Relaxed point defects in Ba2ZnO3 (C2/c)

Each is one defect in a periodic cell, named by the atoms that it adds and removes. Nearby atoms may have rearranged, and its site needn't be the most stable one. Unless it was free, the lattice is the bulk crystal's, which may come from another functional.

One interstitial Br atom (Ba24BrO36Zn12, charge -1), loosely relaxed in r2SCAN:
73
Lattice="-8.7738 -5.6872 -0.0266 -8.7738 5.6872 -0.0266 0.7608 0 -12.5618" pbc="T T T"
O -9.561 -1.058 -12.194
O -3.715 -1.077 -12.16
O -6.519 4.582 -12.247
Ba -6.457 -1.093 -11.681
Ba -12.429 -0.95 -11.748
Ba -9.672 4.63 -11.667
O -6.337 -3.854 -11.091
Br -3.027 1.91 -10.983
O -9.333 2.018 -10.957
Ba -8.914 -3.235 -10.682
Ba -6.741 2.486 -10.657
Zn -15.317 -0.03 -10.622
Zn -9.464 0.081 -10.575
Ba -12.448 2.267 -10.63
Zn -3.938 -0.427 -10.252
O -5.161 -1.774 -9.496
O -13.997 -0.991 -9.466
O -8.111 -0.897 -9.52
O -11.067 -0.063 -9.455
O -5.251 0.809 -9.487
O -8.178 5.556 -9.531
O -2.302 -1.053 -9.354
Zn -6.74 0.079 -8.447
Zn -1.015 0.074 -8.375
Zn -12.668 -0.035 -8.328
Ba -6.627 -3.339 -8.235
Ba -9.883 2.362 -8.226
Ba -3.858 2.406 -8.057
O -9.932 -3.691 -8.043
O -7.324 2.001 -7.919
O -12.822 1.836 -7.837
Ba -9.656 -1.126 -7.311
Ba -6.9 4.53 -7.277
Ba -3.95 -1.201 -7.231
O -6.75 -1.061 -6.785
O -9.643 4.627 -6.752
O -12.565 -1.119 -6.685
O -6.999 -4.533 -5.861
O -9.938 1.139 -5.86
O -4.092 1.142 -5.845
Ba -9.773 -4.467 -5.402
Ba -6.938 1.227 -5.423
Ba -12.69 1.17 -5.344
O -9.492 -1.917 -4.641
O -3.691 -1.937 -4.597
O -6.568 3.77 -4.636
Ba -12.735 -2.317 -4.404
Ba -6.878 -2.295 -4.424
Ba -9.832 3.394 -4.422
Zn -15.642 -0.005 -4.313
Zn -9.796 -0.011 -4.274
Zn -3.972 -0.025 -4.283
O -5.674 -0.014 -3.251
O -11.429 -0.038 -3.173
O -14.381 1.078 -3.216
O -8.561 1.135 -3.199
O -2.693 1.065 -3.199
O -8.55 5.652 -3.246
Zn -13.104 -0.005 -2.162
Zn -7.34 0.007 -2.138
Zn -1.399 0.01 -2.096
Ba -7.264 3.404 -1.975
Ba -10.201 -2.298 -1.932
Ba -4.348 -2.323 -1.937
O -7.552 -1.9 -1.751
O -13.376 -1.928 -1.749
O -10.502 3.795 -1.743
Ba -4.464 1.137 -1.222
Ba -7.278 -4.481 -1.056
Ba -10.191 1.243 -1
O -12.947 1.18 -0.591
O -9.943 -4.527 -0.541
O -7.154 1.175 -0.533

One interstitial Br atom (Ba24BrO36Zn12, charge +1), loosely relaxed in r2SCAN:
73
Lattice="-8.7738 -5.6872 -0.0266 -8.7738 5.6872 -0.0266 0.7608 0 -12.5618" pbc="T T T"
O -3.944 -1.19 -12.193
O -9.523 -1.125 -12.102
Br -2.012 1.479 -12.085
O -6.65 4.568 -12.093
Ba -12.303 -1.24 -11.677
Ba -6.559 -1.131 -11.697
Ba -9.353 4.438 -11.577
O -3.764 1.798 -11.085
O -9.205 1.95 -10.883
O -6.221 -3.742 -10.807
Ba -12.36 2.286 -10.689
Ba -6.553 2.298 -10.641
Zn -3.729 -0.178 -10.54
Zn -15.232 0.001 -10.506
Zn -9.446 0.037 -10.517
Ba -8.833 -3.199 -10.29
O -13.967 -1.103 -9.453
O -2.32 -1.065 -9.481
O -8.131 -0.943 -9.38
O -16.884 -0.012 -9.412
O -11.078 -0.049 -9.442
O -5.226 0.001 -9.337
Zn -12.7 -0.021 -8.354
Zn -1.04 0.015 -8.376
Zn -6.855 0.039 -8.274
Ba -9.826 2.305 -8.226
Ba -3.949 2.314 -8.214
O -10.113 -3.753 -8.022
Ba -6.603 -3.356 -8.007
O -12.881 1.917 -7.957
O -7.165 1.956 -7.965
Ba -9.809 -1.191 -7.217
Ba -3.879 -1.168 -7.214
Ba -6.893 4.478 -7.242
O -9.742 4.576 -6.773
O -12.622 -1.149 -6.736
O -6.745 -1.134 -6.684
O -9.991 1.1 -5.867
O -7.024 -4.609 -5.849
O -4.096 1.125 -5.826
Ba -9.879 -4.503 -5.358
Ba -6.964 1.188 -5.36
Ba -12.745 1.172 -5.334
O -9.612 -1.958 -4.604
O -3.671 -1.949 -4.598
O -6.686 3.741 -4.578
Ba -12.823 -2.316 -4.404
Ba -9.845 3.347 -4.434
Ba -6.981 -2.398 -4.333
Zn -4.049 -0.061 -4.252
Zn -15.692 -0.029 -4.252
Zn -9.882 -0.04 -4.251
O -5.82 -0.172 -3.298
O -8.59 -5.621 -3.163
O -14.417 1.072 -3.178
O -8.649 1.12 -3.21
O -11.511 -0.049 -3.146
O -2.828 1.009 -3.054
Zn -7.546 -0.102 -2.181
Zn -13.174 -0.043 -2.098
Zn -1.478 -0.04 -2.095
Ba -10.281 -2.345 -1.936
Ba -4.292 -2.347 -1.928
Ba -7.476 3.476 -1.93
O -7.674 -1.969 -1.698
O -13.538 -1.933 -1.738
O -10.445 3.765 -1.662
Ba -4.983 1.195 -1.327
Ba -7.167 -4.472 -0.924
Ba -10.242 1.171 -0.946
O -9.779 -4.579 -0.458
O -13.034 1.084 -0.47
O -7.456 1.083 -0.538

One interstitial Br atom (Ba24BrO36Zn12, atomic moments summing to 0.9 μB), loosely relaxed in r2SCAN:
73
Lattice="-8.7738 -5.6872 -0.0266 -8.7738 5.6872 -0.0266 0.7608 0 -12.5618" pbc="T T T"
O -9.561 -1.065 -12.189
O -3.698 -1.106 -12.186
O -6.582 4.59 -12.208
Ba -12.423 -0.956 -11.761
Ba -6.495 -1.095 -11.726
Ba -9.57 4.609 -11.681
O -6.278 -3.812 -11.024
O -9.252 2.006 -10.956
Br -3.095 1.916 -10.943
Ba -8.949 -3.252 -10.685
Ba -12.379 2.261 -10.671
Ba -6.674 2.444 -10.664
Zn -15.296 -0.003 -10.59
Zn -9.459 0.073 -10.575
Zn -3.813 -0.437 -10.349
O -5.177 -1.705 -9.52
O -14 -1.035 -9.472
O -8.131 -0.935 -9.504
O -11.087 0.016 -9.482
O -8.166 5.644 -9.5
O -2.274 -1.109 -9.379
O -5.251 0.542 -9.431
Zn -12.699 -0.011 -8.359
Zn -6.859 0.078 -8.38
Zn -1.032 0.077 -8.377
Ba -6.707 -3.331 -8.18
Ba -9.841 2.358 -8.232
O -10.023 -3.699 -8.039
O -7.234 2.004 -7.954
Ba -3.945 2.409 -8.033
O -12.909 1.873 -7.909
Ba -9.733 -1.147 -7.3
Ba -6.918 4.542 -7.272
Ba -3.93 -1.189 -7.213
O -6.76 -1.071 -6.764
O -9.66 4.624 -6.765
O -12.541 -1.098 -6.714
O -7.006 -4.533 -5.864
O -9.931 1.145 -5.876
O -4.106 1.148 -5.838
Ba -9.785 -4.466 -5.392
Ba -12.705 1.193 -5.37
Ba -6.93 1.228 -5.391
O -9.516 -1.914 -4.646
O -3.672 -1.926 -4.615
O -6.571 3.773 -4.64
Ba -12.731 -2.299 -4.399
Ba -6.899 -2.3 -4.405
Ba -9.819 3.392 -4.421
Zn -15.639 -0.004 -4.306
Zn -9.8 -0.005 -4.281
Zn -3.964 -0.021 -4.278
O -17.309 -0.012 -3.257
O -11.439 -0.011 -3.19
O -5.662 -0.019 -3.243
O -14.378 1.087 -3.217
O -8.555 1.126 -3.196
O -2.686 1.069 -3.198
Zn -13.104 0 -2.169
Zn -7.324 0.01 -2.139
Zn -1.389 0.018 -2.094
Ba -4.324 -2.329 -1.965
Ba -7.269 3.406 -1.969
Ba -10.203 -2.297 -1.941
O -13.383 -1.919 -1.744
O -7.562 -1.897 -1.743
O -10.476 3.798 -1.744
Ba -4.439 1.141 -1.228
Ba -7.262 -4.47 -1.039
Ba -10.181 1.238 -1.01
O -12.943 1.179 -0.581
O -9.946 -4.517 -0.527
O -7.126 1.17 -0.525
